Relaxed structures from a DFT study of gaseous C3H8; name: propane

They can include metastable forms and fragments. An ion may have rearranged or come apart. Learned potentials proposed many of the starting structures.

The neutral form of the molecule with SMILES CCC (3 C and 8 H atoms, singlet), relaxed in ωB97X-D3(BJ):
11
pbc="F F F"
C 1.277 0.158 -0.071
C -0.042 -0.609 -0.109
C -1.246 0.293 0.152
H 1.291 0.949 -0.827
H 1.426 0.63 0.905
H 2.13 -0.5 -0.259
H -0.02 -1.413 0.635
H -0.154 -1.096 -1.084
H -2.183 -0.269 0.122
H -1.171 0.769 1.134
H -1.307 1.088 -0.597

The cation of the molecule with SMILES CCC (3 C and 8 H atoms, charge +1, doublet), relaxed in ωB97X-D3(BJ):
11
pbc="F F F"
C 1.177 0.223 -0.162
C -0.113 -0.709 -0.209
C -1.075 0.41 0.348
H 1.143 1.056 -0.857
H 1.478 0.504 0.843
H 1.822 -0.599 -0.556
H -0.026 -1.558 0.463
H -0.361 -1.007 -1.225
H -1.959 -0.273 0.3
H -0.874 0.699 1.375
H -1.213 1.254 -0.321
